Relaxed point defects in Al2BeO4 (Pnma)

Each is one defect in a periodic cell, named by the atoms that it adds and removes. Nearby atoms may have rearranged, and its site needn't be the most stable one. Unless it was free, the lattice is the bulk crystal's, which may come from another functional.

One interstitial F atom (Al32Be16FO64, charge +1), loosely relaxed in r2SCAN:
113
Lattice="0 -5.4732 -8.8449 0 5.4732 -8.8449 9.4035 -5.4732 0" pbc="T T T"
Al 7.236 -4.129 -15.497
Al 4.694 -2.773 -15.493
Al 2.14 -1.416 -15.524
O 5.544 -4.132 -14.552
O 7.844 -5.581 -14.444
O 3.16 -2.691 -14.355
O 7.858 -2.691 -14.426
O 0.621 -1.387 -14.427
O 3.168 -0.151 -14.358
O 5.331 -1.405 -14.338
O 0.895 1.329 -14.175
Be 3.838 -1.435 -13.566
Al 9.311 -5.504 -13.369
Al 2.558 -4.134 -13.29
Al 6.839 -1.391 -13.253
Be 5.581 -4.136 -12.991
O 8.544 -6.858 -12.346
O 6.26 -5.413 -12.207
O 4.086 -4.137 -12.208
O 6.256 -2.86 -12.205
O 8.846 -4.154 -12.136
O 1.533 -2.856 -12.128
F 1.393 -0.276 -12.071
O 3.839 -1.424 -12.002
O 1.96 1.874 -11.955
Be 0.844 -4.117 -11.352
Be 0.786 1.146 -11.27
Al 4.74 -5.505 -11.068
Al 4.734 -2.778 -11.068
Al 4.716 -0.041 -11.094
Al 7.271 -4.135 -11.039
Al 2.18 -1.574 -10.976
Be 8.527 -6.887 -10.774
Be 8.542 -1.385 -10.781
O 5.571 -4.137 -10.124
O 5.534 1.332 -10.135
O 7.868 -8.163 -9.985
O 7.887 -5.589 -10
O 7.889 -2.684 -10.008
O 0.633 -1.42 -9.973
O 3.145 -0.129 -9.965
O 7.871 -0.108 -9.984
O 0.635 4.102 -9.966
O 5.342 -6.875 -9.929
O 3.194 -5.56 -9.908
O 3.193 -2.705 -9.9
O 5.337 -1.398 -9.933
O 3.17 2.82 -9.921
O 0.853 -4.13 -9.783
O 0.822 1.307 -9.765
Be 3.866 -6.881 -9.142
Be 3.862 -1.38 -9.146
Al 9.398 -2.763 -8.851
Al 2.562 1.347 -8.886
Al 9.394 -8.249 -8.838
Al 6.84 -6.883 -8.842
Al 9.39 -5.517 -8.818
Al 2.566 -4.138 -8.836
Al 6.848 -1.386 -8.845
Al 9.397 -0.025 -8.84
Be 5.583 -4.136 -8.564
Be 5.558 1.337 -8.575
O 8.537 -6.879 -7.915
O 8.546 -1.4 -7.915
O 6.23 -8.328 -7.786
O 6.246 -5.423 -7.793
O 4.083 -4.135 -7.77
O 6.247 -2.845 -7.795
O 6.23 0.058 -7.791
O 4.065 1.337 -7.798
O 8.779 -9.609 -7.691
O 1.541 -5.413 -7.702
O 8.771 -4.133 -7.701
O 1.539 -2.853 -7.703
O 1.538 0.058 -7.72
O 1.531 2.625 -7.726
O 3.863 -6.872 -7.583
O 3.863 -1.385 -7.594
Be 0.873 -4.133 -6.922
Be 0.873 1.342 -6.935
Al 4.739 -5.519 -6.659
Al 4.737 -2.746 -6.666
Al 2.137 -1.373 -6.675
Al 7.267 -4.133 -6.629
Al 4.698 -0.021 -6.647
Be 8.51 -6.85 -6.363
Be 8.507 -1.419 -6.368
O 5.562 -4.134 -5.716
O 7.851 -5.579 -5.576
O 7.861 -2.679 -5.57
O 0.597 -1.371 -5.624
O 3.189 -2.651 -5.539
O 5.333 -1.389 -5.5
O 3.16 -0.108 -5.507
O 0.842 1.353 -5.374
Be 3.836 -1.367 -4.721
Al 2.755 -4.123 -4.644
Al 9.354 -8.208 -4.486
Al 9.389 -5.485 -4.44
Al 9.399 -2.76 -4.431
Al 6.829 -1.414 -4.407
Be 5.646 -4.15 -4.151
O 8.524 -6.852 -3.506
O 4.18 -4.184 -3.448
O 6.256 -2.849 -3.356
O 1.405 -2.317 -3.412
O 6.273 -5.435 -3.35
O 8.766 -4.12 -3.286
O 1.535 0.122 -3.284
O 3.864 -1.385 -3.157
Al 7.261 -4.137 -2.193
Al 4.692 -2.778 -2.243
Al 2.168 -1.216 -2.153

One interstitial F atom (Al32Be16FO64, charge +3), loosely relaxed in r2SCAN:
113
Lattice="0 -5.4732 -8.8449 0 5.4732 -8.8449 9.4035 -5.4732 0" pbc="T T T"
Al 9.393 -5.444 -17.643
Al 7.237 -4.083 -15.455
Al 4.672 -2.714 -15.509
Al 2.152 -1.35 -15.49
O 5.502 -4.097 -14.575
O 7.846 -5.563 -14.415
O 3.164 -2.635 -14.35
O 7.828 -2.633 -14.399
O 0.622 -1.383 -14.423
O 5.314 -1.326 -14.386
O 3.154 -0.065 -14.368
O 0.832 1.366 -14.224
Be 3.822 -1.343 -13.581
Al 2.526 -4.079 -13.319
Al 9.381 -2.746 -13.298
Al 0.024 -0.027 -13.315
Be 5.401 -4.191 -13.071
F 6.014 -2.759 -12.468
O 8.52 -6.837 -12.33
O 6.153 -5.416 -12.293
O 8.753 -4.158 -12.18
O 4.028 -4.104 -12.211
O 1.512 -2.825 -12.142
O 1.519 0.083 -12.147
O 3.834 -1.373 -12.014
Be 0.86 -4.101 -11.355
Be 0.874 1.361 -11.36
Al 7.325 -4.632 -11.244
Al 4.601 -5.499 -11.083
Al 2.109 -1.357 -11.1
Al 4.671 0.008 -11.087
Al 4.569 -2.738 -11.029
Be 8.696 -0.976 -10.902
Be 8.572 -6.949 -10.764
O 7.281 -2.874 -10.705
O 5.515 -4.115 -10.193
O 5.524 1.375 -10.139
O 7.856 -8.16 -9.985
O 7.865 -5.649 -9.968
O 0.622 -1.382 -9.996
O 7.835 -0.066 -9.985
O 3.126 2.827 -9.951
O 0.541 4.083 -10.012
O 5.306 -6.827 -9.948
O 3.125 -5.557 -9.938
O 3.121 -2.648 -9.921
O 5.31 -1.367 -9.928
O 3.138 -0.078 -9.949
O 0.818 -4.121 -9.792
O 0.788 1.392 -9.794
O 7.701 -2.657 -9.506
Be 3.799 -6.843 -9.155
Be 3.784 -1.35 -9.151
Al 2.526 -4.104 -8.871
Al 2.568 1.359 -8.891
Al 9.389 -8.218 -8.84
Al 6.821 -6.867 -8.823
Al 6.768 -1.166 -8.77
Al 0.012 -0.015 -8.835
Al 0.127 2.76 -8.729
Be 5.551 -4.125 -8.596
Be 5.533 1.425 -8.573
O 8.547 -6.848 -7.913
O 8.567 -1.34 -7.89
O 6.211 -8.27 -7.78
O 6.239 -5.367 -7.811
O 4.077 -4.084 -7.825
O 6.28 -2.809 -7.843
O 6.205 0.154 -7.759
O 4.051 1.385 -7.808
O 8.754 -9.57 -7.689
O 1.526 -5.391 -7.716
O 8.806 -4.101 -7.685
O 1.523 -2.829 -7.722
O 1.541 0.08 -7.731
O 1.583 2.649 -7.69
O 3.837 -6.823 -7.603
O 3.837 -1.363 -7.599
Be 0.863 -4.098 -6.929
Be 0.901 1.344 -6.921
Al 4.685 -5.46 -6.678
Al 2.113 -1.376 -6.675
Al 4.647 0.019 -6.662
Al 7.275 -4.112 -6.64
Al 4.614 -2.738 -6.636
Be 8.535 -6.854 -6.369
Be 8.531 -1.363 -6.336
O 5.543 -4.076 -5.746
O 7.868 -5.543 -5.592
O 7.853 -2.657 -5.579
O 0.606 -1.374 -5.584
O 3.124 -2.647 -5.518
O 5.303 -1.376 -5.548
O 3.142 -0.074 -5.51
O 0.845 1.372 -5.372
Be 3.787 -1.367 -4.743
Al 6.835 -6.707 -4.542
Al 2.54 -4.105 -4.465
Al 6.82 -1.432 -4.493
Al 0.012 0.01 -4.475
Al 9.387 -2.743 -4.432
Be 5.539 -4.09 -4.166
O 8.497 -6.841 -3.509
O 6.214 -5.384 -3.386
O 4.051 -4.1 -3.388
O 6.213 -2.815 -3.379
O 8.75 -4.125 -3.289
O 1.484 -2.825 -3.301
O 1.485 0.058 -3.283
O 3.814 -1.377 -3.186
Al 2.118 -1.399 -2.267
Al 7.215 -4.062 -2.225
Al 4.67 -2.738 -2.242

One interstitial F atom (Al32Be16FO64, atomic moments summing to 0.9 μB), loosely relaxed in r2SCAN:
113
Lattice="0 -5.4732 -8.8449 0 5.4732 -8.8449 9.4035 -5.4732 0" pbc="T T T"
Al 7.248 -4.121 -15.477
Al 4.69 -2.763 -15.494
Al 2.13 -1.404 -15.517
O 5.542 -4.124 -14.552
O 0.58 -1.419 -14.492
O 7.853 -5.571 -14.42
O 7.87 -2.68 -14.421
O 3.183 -0.12 -14.367
O 3.158 -2.675 -14.348
O 5.333 -1.396 -14.343
O 0.893 1.334 -14.176
Be 3.833 -1.409 -13.57
Al 9.365 -5.513 -13.316
Al 2.553 -4.138 -13.278
Al 6.843 -1.385 -13.254
Be 5.577 -4.131 -12.989
F 1.41 -0.695 -12.403
O 8.524 -6.877 -12.348
O 6.248 -5.408 -12.205
O 4.087 -4.13 -12.21
O 6.25 -2.852 -12.209
O 8.814 -4.157 -12.135
O 1.559 -2.961 -12.108
O 3.859 -1.405 -12.005
O 2.052 1.152 -11.82
Be 0.855 -4.167 -11.347
Be 0.77 1.66 -11.268
Al 4.721 -5.496 -11.069
Al 4.736 -2.761 -11.071
Al 4.704 -0.009 -11.104
Al 7.273 -4.132 -11.05
Al 2.17 -1.562 -11.024
Be 8.533 -6.868 -10.783
Be 8.538 -1.367 -10.772
O 5.565 -4.129 -10.126
O 5.54 1.349 -10.133
O 7.876 -8.15 -9.981
O 7.871 -5.582 -9.998
O 7.879 -2.666 -10.004
O 0.637 -1.391 -10.003
O 7.863 -0.089 -9.977
O 5.338 -6.865 -9.929
O 3.178 -5.57 -9.92
O 3.193 -2.701 -9.911
O 5.339 -1.386 -9.935
O 3.162 -0.143 -9.941
O 3.169 2.813 -9.943
O 0.622 4.132 -9.933
O 0.848 -4.123 -9.778
O 0.788 1.394 -9.741
Be 3.85 -6.878 -9.151
Be 3.859 -1.384 -9.15
Al 9.392 -5.48 -8.856
Al 2.563 -4.139 -8.85
Al 2.548 1.346 -8.919
Al 6.846 -6.869 -8.843
Al 0.001 -2.752 -8.846
Al 9.386 -2.73 -8.81
Al 6.839 -1.375 -8.847
Al 9.388 -0.004 -8.828
Be 5.581 -4.127 -8.566
Be 5.558 1.351 -8.572
O 8.553 -6.856 -7.92
O 8.519 -1.376 -7.907
O 6.231 -8.315 -7.784
O 6.241 -5.416 -7.794
O 4.08 -4.128 -7.779
O 6.239 -2.835 -7.799
O 6.228 0.071 -7.785
O 4.061 1.349 -7.802
O 8.78 -9.589 -7.687
O 1.54 -5.399 -7.7
O 8.766 -4.12 -7.689
O 1.54 -2.839 -7.71
O 1.532 0.067 -7.734
O 1.536 2.636 -7.713
O 3.857 -6.865 -7.589
O 3.862 -1.384 -7.59
Be 0.878 -4.121 -6.912
Be 0.877 1.349 -6.936
Al 4.727 -5.505 -6.655
Al 4.73 -2.746 -6.659
Al 2.136 -1.367 -6.679
Al 4.696 -0.013 -6.651
Al 7.269 -4.129 -6.624
Be 8.525 -6.85 -6.361
Be 8.503 -1.408 -6.356
O 5.577 -4.124 -5.725
O 7.861 -5.58 -5.577
O 7.847 -2.681 -5.568
O 0.615 -1.38 -5.609
O 3.178 -2.644 -5.528
O 5.333 -1.384 -5.5
O 3.163 -0.099 -5.514
O 0.844 1.337 -5.375
Be 3.835 -1.365 -4.725
Al 2.726 -4.108 -4.575
Al 9.387 -8.21 -4.46
Al 9.4 -5.503 -4.429
Al 6.843 -1.396 -4.408
Al 0.002 2.704 -4.431
Be 5.679 -4.119 -4.158
O 8.507 -6.847 -3.499
O 4.249 -4.104 -3.475
O 6.279 -5.42 -3.354
O 8.77 -4.135 -3.284
O 6.294 -2.827 -3.345
O 1.533 0.071 -3.293
O 1.313 -2.48 -3.24
O 3.861 -1.379 -3.165
Al 4.715 -2.759 -2.255
Al 7.268 -4.124 -2.194
Al 2.141 -1.292 -2.186

One interstitial F atom (Al32Be16FO64, charge +2, atomic moments summing to 0.9 μB), loosely relaxed in r2SCAN:
113
Lattice="0 -5.4732 -8.8449 0 5.4732 -8.8449 9.4035 -5.4732 0" pbc="T T T"
Al 7.229 -4.135 -15.508
Al 4.694 -2.777 -15.497
Al 2.138 -1.428 -15.53
O 5.544 -4.134 -14.555
O 7.843 -5.582 -14.446
O 3.159 -2.696 -14.358
O 7.848 -2.692 -14.434
O 0.621 -1.39 -14.426
O 3.17 -0.169 -14.372
O 5.329 -1.409 -14.342
O 0.904 1.327 -14.175
Be 3.841 -1.449 -13.568
Al 9.305 -5.517 -13.376
Al 2.562 -4.133 -13.295
Al 6.829 -1.403 -13.269
Be 5.582 -4.134 -12.995
O 8.545 -6.86 -12.347
O 6.265 -5.409 -12.207
O 4.088 -4.135 -12.206
O 6.263 -2.856 -12.207
O 8.87 -4.149 -12.142
O 1.529 -2.86 -12.127
F 1.405 -0.249 -12.069
O 3.834 -1.42 -12.001
O 2.007 1.896 -11.963
Be 0.839 -4.119 -11.349
Be 0.78 1.095 -11.255
Al 4.748 -5.495 -11.066
Al 4.736 -2.775 -11.067
Al 4.699 -0.05 -11.064
Al 7.272 -4.133 -11.034
Al 2.182 -1.587 -10.97
Be 8.525 -6.884 -10.774
Be 8.535 -1.387 -10.775
O 5.576 -4.131 -10.124
O 5.528 1.336 -10.141
O 7.865 -8.157 -9.986
O 7.894 -5.583 -10.004
O 7.893 -2.684 -10.009
O 0.635 -1.417 -9.978
O 3.14 -0.125 -9.961
O 7.863 -0.11 -9.993
O 0.638 4.099 -9.971
O 5.348 -6.865 -9.927
O 3.208 -5.545 -9.891
O 3.195 -2.707 -9.896
O 5.335 -1.397 -9.928
O 3.167 2.827 -9.923
O 0.853 -4.132 -9.783
O 0.833 1.312 -9.772
Be 3.874 -6.872 -9.133
Be 3.858 -1.386 -9.14
Al 2.562 1.347 -8.871
Al 9.395 -8.247 -8.84
Al 6.845 -6.881 -8.836
Al 9.392 -5.518 -8.816
Al 2.568 -4.128 -8.824
Al 9.396 -2.764 -8.847
Al 6.845 -1.388 -8.84
Al 9.394 -0.024 -8.839
Be 5.586 -4.133 -8.564
Be 5.557 1.337 -8.577
O 8.54 -6.879 -7.915
O 8.546 -1.398 -7.919
O 6.229 -8.329 -7.791
O 6.251 -5.421 -7.79
O 4.085 -4.133 -7.763
O 6.25 -2.846 -7.791
O 6.229 0.059 -7.794
O 4.066 1.336 -7.8
O 8.777 -9.609 -7.693
O 1.54 -5.416 -7.703
O 8.774 -4.135 -7.703
O 1.538 -2.853 -7.701
O 1.536 0.059 -7.721
O 1.53 2.62 -7.728
O 3.864 -6.876 -7.584
O 3.86 -1.385 -7.591
Be 0.867 -4.136 -6.934
Be 0.872 1.341 -6.933
Al 4.744 -5.526 -6.668
Al 4.741 -2.74 -6.671
Al 2.137 -1.367 -6.682
Al 7.271 -4.131 -6.635
Al 4.696 -0.02 -6.648
Be 8.508 -6.85 -6.367
Be 8.506 -1.422 -6.372
O 5.551 -4.132 -5.714
O 7.848 -5.586 -5.566
O 7.857 -2.681 -5.568
O 0.602 -1.385 -5.611
O 3.182 -2.644 -5.536
O 5.332 -1.388 -5.498
O 3.157 -0.108 -5.508
O 0.842 1.346 -5.371
Al 2.739 -4.146 -4.73
Be 3.842 -1.356 -4.722
Al 9.329 -8.225 -4.522
Al 9.39 -5.484 -4.442
Al 9.395 -2.767 -4.434
Al 6.829 -1.404 -4.412
Be 5.666 -4.123 -4.17
O 8.551 -6.871 -3.503
O 6.234 -5.421 -3.364
O 4.124 -4.172 -3.43
O 6.238 -2.848 -3.356
O 1.444 -2.348 -3.378
O 8.756 -4.128 -3.286
O 1.535 0.109 -3.279
O 3.851 -1.381 -3.152
Al 7.264 -4.124 -2.177
Al 4.705 -2.752 -2.218
Al 2.182 -1.17 -2.102

One interstitial F atom (Al80Be40FO160, charge -1), loosely relaxed in r2SCAN:
281
Lattice="-9.4035 -5.4732 8.8449 9.4035 -5.4732 8.8449 0 5.4732 13.2673" pbc="T T T"
Be -0.875 -1.359 2.508
O 0.624 -1.357 3.276
Al -0.009 -2.718 4.421
Al -0.002 0.005 4.429
Al -2.567 -1.365 4.451
O -0.86 -1.351 5.369
O -3.177 -2.818 5.502
O 1.505 -2.721 5.553
O 1.538 0.107 5.563
O -0.628 1.372 5.573
Be 0.871 1.38 6.347
Al -4.704 -2.737 6.637
Al 4.704 -2.734 6.634
Al 2.138 -1.338 6.617
Al -2.141 -4.097 6.658
Be -0.873 -1.36 6.933
O -3.85 -4.106 7.58
O 5.565 -4.095 7.585
O -1.54 -2.642 7.72
O 0.628 -1.353 7.713
O -1.532 -0.079 7.716
O 3.166 -2.645 7.769
O -4.074 -1.372 7.78
O 3.167 -0.079 7.772
O 0.836 -4.063 7.935
O 0.852 1.374 7.909
Be 3.83 -1.367 8.554
Al -6.838 -4.111 8.828
Al 2.568 -4.109 8.81
Al 0 0.007 8.85
Al -0.003 -2.722 8.87
Al -2.565 -1.367 8.869
Al -0.002 2.741 8.852
Be -3.825 -4.107 9.141
Be 5.577 -4.105 9.144
O -0.851 -1.36 9.795
O -3.16 -5.39 9.922
O 6.244 -5.385 9.933
O -5.326 -4.11 9.916
O 4.074 -4.102 9.915
O -3.164 -2.824 9.923
O 6.237 -2.821 9.925
O -3.165 0.073 9.926
O -7.865 -5.399 9.983
O 1.539 -5.384 9.978
O -0.629 -4.106 9.996
O 1.537 -2.812 9.995
O 1.539 0.088 9.984
O -0.622 1.369 9.994
O -5.546 -1.381 10.119
O 3.854 -1.367 10.115
Be -8.532 -4.119 10.768
Be 0.876 -4.103 10.765
Be 0.876 1.37 10.769
Al 2.141 -1.367 11.04
Al -4.697 -5.476 11.059
Al 4.7 -5.472 11.058
Al -2.134 -4.108 11.08
Al 7.263 -4.106 11.082
Al -4.697 -2.74 11.059
Al 4.702 -2.736 11.058
Al -4.703 -0.003 11.057
Al 4.703 0 11.057
Al -2.134 1.368 11.079
Be -0.863 -6.84 11.345
Be -0.874 -1.366 11.354
O -3.85 -4.107 12
O 5.551 -4.104 11.998
O 0.637 -6.839 12.124
O -1.532 -5.56 12.134
O 7.868 -5.55 12.136
O -1.538 -2.655 12.128
O 7.868 -2.658 12.137
O 0.626 -1.366 12.126
O -1.535 -0.081 12.13
O -1.526 2.817 12.142
O 0.634 4.102 12.129
O -4.068 -6.837 12.202
O 5.329 -6.839 12.203
O 3.164 -5.557 12.191
O -6.233 -5.55 12.195
O -6.236 -2.657 12.196
O 3.169 -2.651 12.189
O -4.074 -1.372 12.203
O 5.335 -1.368 12.198
O 3.17 -0.083 12.187
O -8.555 -4.106 12.33
O 0.848 -4.107 12.326
O 0.85 1.369 12.328
Be -5.571 -6.834 12.979
Be 3.828 -6.838 12.978
Be -5.575 -1.369 12.979
Be 3.834 -1.368 12.976
Al 2.569 -4.1 13.25
Al 0.007 -8.208 13.268
Al -2.558 -6.841 13.29
Al 0.004 -5.472 13.27
Al -6.842 -4.104 13.252
Al -0.004 -2.736 13.268
Al -2.567 -1.368 13.288
Al 6.84 -1.369 13.294
Al -0.004 0 13.271
Al 2.571 1.364 13.252
Al 0.004 2.733 13.274
Al 0.004 5.468 13.269
Be -3.828 -4.104 13.563
Be 5.576 -4.11 13.561
Be -3.828 1.366 13.569
O -0.844 -6.841 14.209
O -0.88 -1.369 14.189
O -0.846 4.103 14.215
O -3.16 -8.283 14.347
O -3.163 -5.385 14.346
O 6.239 -5.393 14.346
O -5.33 -4.102 14.339
O 4.087 -4.117 14.319
O -3.17 -2.822 14.345
O 6.246 -2.828 14.339
O -3.171 0.082 14.35
O 4.093 1.382 14.318
O 1.541 -8.294 14.406
O 1.537 -5.39 14.405
O -0.63 -4.104 14.415
O -7.869 -2.814 14.407
O 1.537 -2.825 14.385
O 1.539 0.088 14.387
O -0.629 1.366 14.42
O -3.16 2.645 14.359
O 1.539 2.651 14.407
O -5.544 -6.83 14.541
O 3.852 -6.843 14.541
O -5.551 -1.369 14.541
O 3.864 -1.367 14.525
Be 0.88 -4.099 15.187
Be 0.881 1.361 15.189
Al -2.132 -9.581 15.499
Al 2.141 -6.84 15.463
Al -4.698 -5.471 15.482
Al 4.7 -5.469 15.483
Al -2.139 -4.106 15.509
Al 7.265 -4.104 15.507
Al -4.7 -2.735 15.483
Al 4.72 -2.731 15.485
Al -7.264 -1.366 15.464
Al 2.134 -1.369 15.45
Al -4.702 0 15.484
Al 4.723 -0.005 15.484
Al -2.142 1.37 15.513
Al 2.143 4.101 15.466
Be -0.874 -6.853 15.769
Be -0.919 -1.369 15.756
O -3.857 -4.107 16.424
O 5.572 -4.117 16.421
O 0.519 -1.369 16.415
O -3.86 1.371 16.428
O 0.624 -6.856 16.541
O 3.221 -2.754 16.531
O 3.223 0.018 16.532
O -1.533 -8.134 16.556
O 3.169 -8.136 16.618
O -4.072 -6.84 16.625
O -1.541 -5.572 16.55
O 3.162 -5.577 16.623
O -6.237 -2.651 16.618
O -1.565 -2.663 16.572
O 7.877 -2.655 16.56
O -4.075 -1.369 16.628
O 5.356 -1.368 16.602
O -6.235 -0.085 16.621
O -1.565 -0.075 16.574
O -1.541 2.834 16.556
O 3.166 2.839 16.622
O 0.853 -9.585 16.751
O 0.848 -4.116 16.75
O 0.85 1.378 16.752
Be 3.83 -6.85 17.402
Be -5.571 -1.368 17.402
Be 3.659 -1.367 17.443
Al 0 -8.22 17.693
Al -2.564 -6.847 17.715
Al -0.01 -5.494 17.686
Al -6.84 -4.101 17.674
Al 2.561 -4.124 17.69
Al 0.023 -2.753 17.698
Al -2.554 -1.368 17.71
Al 6.822 -1.369 17.714
Al 0.024 0.015 17.699
Al 2.563 1.387 17.691
F 2.127 -1.368 17.877
Be -3.826 -4.102 17.986
Be 5.579 -4.107 17.985
Be -3.829 1.366 17.988
Be 5.582 1.371 17.984
O -0.86 -6.862 18.634
O -0.798 -1.369 18.63
O 8.556 -1.367 18.638
O -0.627 -9.587 18.838
O 1.538 -8.319 18.829
O 1.503 -5.49 18.82
O -3.174 -5.393 18.766
O -0.666 -4.153 18.825
O -5.329 -4.101 18.76
O 4.084 -4.114 18.764
O -7.865 -2.819 18.829
O -3.165 -2.816 18.772
O 6.269 -2.843 18.778
O -7.864 0.084 18.83
O -3.166 0.079 18.774
O 6.27 0.105 18.777
O -5.331 1.365 18.764
O -0.665 1.414 18.826
O 4.087 1.378 18.763
O 1.497 -3.046 18.958
O -5.549 -1.368 18.964
O 4.012 -1.369 19.005
O 1.499 0.309 18.959
Be 0.828 -4.235 19.646
Be 0.829 1.498 19.646
Al 2.138 -1.369 19.756
Al 2.136 -6.873 19.884
Al -2.14 -4.114 19.926
Al -4.697 -2.736 19.904
Al 4.733 -2.739 19.928
Al -7.261 -1.369 19.884
Al -4.697 -0.002 19.906
Al 4.734 0.001 19.927
Be -0.873 -6.85 20.198
Be -0.841 -1.369 20.194
Be 8.531 -1.371 20.199
O -3.846 -4.104 20.841
O 5.563 -4.117 20.854
O 0.627 -6.856 20.981
O -1.537 -5.569 20.985
O 3.166 -5.566 21.038
O -6.235 -2.652 21.037
O -1.522 -2.654 20.971
O 3.192 -2.662 21.044
O -4.068 -1.369 21.05
O 0.651 -1.368 20.951
O -6.232 -0.088 21.041
O -1.525 -0.083 20.972
O 3.192 -0.074 21.044
O 7.878 -0.084 20.985
O 5.359 -1.369 21.088
O 0.836 -4.146 21.204
Be -5.569 -1.373 21.825
Be 3.823 -1.368 21.815
Al -0.003 -8.212 22.118
Al -0.004 -5.486 22.138
Al 2.568 -4.1 22.079
Al 0.016 -2.739 22.102
Al -2.549 -1.369 22.132
Al 0.016 0.004 22.1
Al 6.849 -1.371 22.153
Be -3.82 -4.098 22.405
O -0.833 -1.366 23.047
O -0.852 -6.848 23.065
O -3.154 -5.382 23.184
O 4.072 -4.108 23.185
O -3.154 -2.813 23.187
O 1.54 -2.823 23.248
O 1.538 -5.395 23.265
O -0.625 -4.101 23.267
O -5.546 -1.368 23.385
O 3.853 -1.368 23.386
Be 0.877 -4.104 24.035
Al -4.698 -2.741 24.327
Al 4.7 -2.736 24.326
Al 2.143 -1.365 24.297
Al -2.131 -4.101 24.351
Be -0.873 -6.842 24.627
O -3.825 -4.091 25.265
O 0.633 -6.842 25.399
O -1.524 -5.554 25.404
O -1.524 -2.647 25.401
O 3.167 -2.651 25.463
O 0.856 -4.104 25.598
Al -0.001 -5.473 26.539
Al 2.566 -4.104 26.517
O -0.619 -4.1 27.682
Be 0.877 -4.105 28.456
